Relaxed surfaces of CaNdAlO4 (Pnma)

Miller indices refer to the conventional cell with roughly a = 11.6 Å, b = 6.7 Å, c = 5.2 Å. A slab's termination, or an adsorbate's site, needn't be the most stable one. Unless it was free, the lattice is the bulk crystal's, which may come from another functional.

A (121) slab (12 Al, 12 Ca, 12 Nd and 48 O atoms), relaxed in r2SCAN with the first 30 atoms held:
84
Lattice="12.485 0 0 4.4236 11.9002 0 0 0 23.5997" pbc="T T F"
O 14.342 11.671 10.33
O 12.2 3.61 10.515
O 6.889 0.48 10.818
O 8.43 11.548 10.831
O 0.431 0.975 11.082
Nd 14.226 4.84 11.166
O 5.888 9.385 11.229
Nd 16.347 10.776 11.222
O 8.885 7.969 11.338
O 15.343 8.53 11.333
Al 8.24 6.311 11.357
Al 5.423 0.268 11.734
O 12.46 9.262 11.73
Ca 2.605 1.352 11.8
Ca 8.847 1.352 11.8
Ca 4.816 7.302 11.8
Ca 11.059 7.302 11.8
Al 12.271 2.436 11.866
O 9.657 5.343 11.87
Al 13.878 8.294 12.243
O 6.775 6.075 12.267
O 13.233 6.635 12.262
Nd 5.771 3.828 12.378
O 3.745 5.22 12.37
Nd 7.892 9.765 12.434
O 4.779 1.73 12.518
O 10.805 2.224 12.782
O 1.203 3.057 12.769
O 9.918 10.995 13.085
O 7.776 2.934 13.27
O 4.31 4.384 7.784
O 8.358 0.393 8.177
O 4.649 1.512 8.362
O 11.001 2.105 8.423
O 13.246 8.609 8.515
O 7.296 9.204 8.627
Nd 8.515 11.22 8.617
Nd 5.956 5.49 8.66
O 10.229 9.94 8.771
Al 4.111 3.088 8.942
Al 9.71 1.11 9.023
Ca 6.822 1.818 9.007
Al 12.735 7.056 8.958
Ca 9.186 7.964 9.043
Ca 15.436 8.179 9.004
Ca 13.048 2.076 9.058
O 4.376 9.975 9.068
O 14.118 6.134 9.278
O 11.138 6.63 9.391
O 5.094 7.355 9.472
Al 5.789 9.036 9.473
Nd 12.355 10.481 9.528
O 8.177 5.847 9.595
Nd 10.159 4.293 9.743
O 8.821 2.499 9.878
O 2.627 2.899 9.899
O 5.561 3.662 9.983
O 4.072 10.943 13.616
O 8.873 0.206 13.722
O 7.006 11.706 13.701
Nd 11.959 10.312 13.857
O 13.941 8.758 14.004
Nd 9.763 4.123 14.072
Al 3.844 5.569 14.127
O 4.539 7.25 14.128
O 10.98 7.975 14.208
O 8 8.471 14.321
Ca 4.646 0.628 14.542
O 5.257 4.629 14.532
Ca 10.872 0.887 14.593
Al 7.984 1.595 14.577
Ca 6.682 6.426 14.596
Ca 12.932 6.641 14.557
Al 9.383 7.549 14.642
Al 5.522 11.516 14.658
O 11.889 4.665 14.828
Nd 3.677 9.115 14.939
Nd 13.603 3.385 14.982
O 2.337 5.401 14.973
O 8.872 5.996 15.085
O 6.694 0.6 15.176
O 0.561 1.193 15.238
O 9.337 2.311 15.422
O 5.323 10.221 15.816

A (121) slab with H added as an adsorbate (12 Al, 12 Ca, 1 H, 12 Nd and 48 O atoms, net moment 1 μB), relaxed in r2SCAN with the first 52 atoms held:
85
Lattice="12.485 0 0 4.4236 11.9002 0 0 0 23.5997" pbc="T T F"
O 4.31 4.384 6.534
O 8.358 0.393 6.927
O 4.649 1.512 7.112
O 11.001 2.105 7.173
O 13.246 8.609 7.265
Nd 5.956 5.49 7.41
O 7.296 9.204 7.377
Nd 8.515 11.22 7.367
O 10.229 9.94 7.521
Al 4.111 3.088 7.692
Al 12.735 7.056 7.708
Al 9.71 1.11 7.773
Ca 6.822 1.818 7.757
Ca 13.048 2.076 7.808
Ca 9.186 7.964 7.793
Ca 15.436 8.179 7.754
O 4.376 9.975 7.818
O 14.118 6.134 8.028
O 11.138 6.63 8.141
O 5.094 7.355 8.222
Al 5.789 9.036 8.223
O 8.177 5.847 8.345
Nd 12.355 10.481 8.278
Nd 10.159 4.293 8.493
O 8.821 2.499 8.628
O 2.627 2.899 8.649
O 5.561 3.662 8.733
O 14.342 11.671 9.08
O 12.2 3.61 9.265
O 6.889 0.48 9.568
O 8.43 11.548 9.581
O 0.431 0.975 9.832
Nd 14.226 4.84 9.916
O 5.888 9.385 9.979
Nd 16.347 10.776 9.972
Al 8.24 6.311 10.107
O 8.885 7.969 10.088
O 15.343 8.53 10.083
Al 5.423 0.268 10.484
Ca 2.605 1.352 10.55
Ca 8.847 1.352 10.55
Ca 4.816 7.302 10.55
Ca 11.059 7.302 10.55
O 12.46 9.262 10.48
Al 12.271 2.436 10.616
O 9.657 5.343 10.62
O 6.775 6.075 11.017
O 13.233 6.635 11.012
Al 13.878 8.294 10.993
Nd 5.771 3.828 11.128
O 3.745 5.22 11.12
Nd 7.892 9.765 11.184
O 4.768 1.69 11.324
O 1.231 3.018 11.488
O 10.837 2.286 11.553
O 9.91 10.919 11.749
O 7.67 2.708 12.067
O 16.553 10.953 12.444
O 7.034 11.728 12.376
O 8.922 0.141 12.459
O 13.97 8.711 12.726
Nd 11.953 10.279 12.663
Nd 9.702 4.083 12.831
Al 3.811 5.534 12.883
O 4.468 7.225 12.938
O 10.932 7.952 12.932
O 7.959 8.553 13.198
Ca 4.677 0.576 13.282
O 5.246 4.614 13.273
Ca 12.904 6.632 13.345
Al 5.561 11.541 13.292
Ca 10.858 0.865 13.402
Al 7.988 1.462 13.352
Ca 6.618 6.404 13.375
Al 9.338 7.561 13.402
O 11.822 4.643 13.562
Nd 13.54 3.358 13.706
O 2.288 5.307 13.68
Nd 3.52 9.088 13.671
O 8.802 5.998 13.779
O 6.719 0.412 13.921
O 0.598 1.114 14.047
O 9.303 2.267 14.184
H 6.574 9.578 14.175
O 5.738 10.058 14.308

A (121) slab (12 Al, 12 Ca, 12 Nd and 48 O atoms), relaxed in r2SCAN with the first 52 atoms held:
84
Lattice="12.485 0 0 4.4236 11.9002 0 0 0 23.5997" pbc="T T F"
O 4.31 4.384 6.534
O 8.358 0.393 6.927
O 4.649 1.512 7.112
O 11.001 2.105 7.173
O 13.246 8.609 7.265
Nd 5.956 5.49 7.41
O 7.296 9.204 7.377
Nd 8.515 11.22 7.367
O 10.229 9.94 7.521
Al 4.111 3.088 7.692
Al 12.735 7.056 7.708
Al 9.71 1.11 7.773
Ca 6.822 1.818 7.757
Ca 13.048 2.076 7.808
Ca 9.186 7.964 7.793
Ca 15.436 8.179 7.754
O 4.376 9.975 7.818
O 14.118 6.134 8.028
O 11.138 6.63 8.141
O 5.094 7.355 8.222
Al 5.789 9.036 8.223
O 8.177 5.847 8.345
Nd 12.355 10.481 8.278
Nd 10.159 4.293 8.493
O 8.821 2.499 8.628
O 2.627 2.899 8.649
O 5.561 3.662 8.733
O 14.342 11.671 9.08
O 12.2 3.61 9.265
O 6.889 0.48 9.568
O 8.43 11.548 9.581
O 0.431 0.975 9.832
Nd 14.226 4.84 9.916
O 5.888 9.385 9.979
Nd 16.347 10.776 9.972
Al 8.24 6.311 10.107
O 8.885 7.969 10.088
O 15.343 8.53 10.083
Al 5.423 0.268 10.484
Ca 2.605 1.352 10.55
Ca 8.847 1.352 10.55
Ca 4.816 7.302 10.55
Ca 11.059 7.302 10.55
O 12.46 9.262 10.48
Al 12.271 2.436 10.616
O 9.657 5.343 10.62
O 6.775 6.075 11.017
O 13.233 6.635 11.012
Al 13.878 8.294 10.993
Nd 5.771 3.828 11.128
O 3.745 5.22 11.12
Nd 7.892 9.765 11.184
O 4.763 1.681 11.339
O 10.82 2.293 11.521
O 1.235 3.031 11.478
O 9.916 10.914 11.737
O 7.669 2.685 12.086
O 4.093 10.928 12.364
O 8.933 0.116 12.455
O 7.025 11.675 12.475
Nd 11.946 10.26 12.617
Nd 9.705 4.059 12.845
O 13.935 8.725 12.761
Al 3.839 5.564 12.877
O 4.517 7.25 12.881
O 10.977 7.93 12.956
O 8.008 8.457 13.077
Ca 4.671 0.526 13.294
Ca 10.9 0.865 13.309
O 5.268 4.644 13.272
Ca 12.916 6.609 13.293
Al 8 1.428 13.358
Ca 6.662 6.457 13.356
Al 9.377 7.509 13.38
Al 5.537 11.489 13.419
O 11.845 4.621 13.546
Nd 13.586 3.363 13.696
O 2.328 5.368 13.712
Nd 3.658 9.115 13.691
O 8.845 5.961 13.824
O 6.738 0.369 13.941
O 0.575 1.173 13.979
O 9.33 2.218 14.184
O 5.32 10.198 14.576
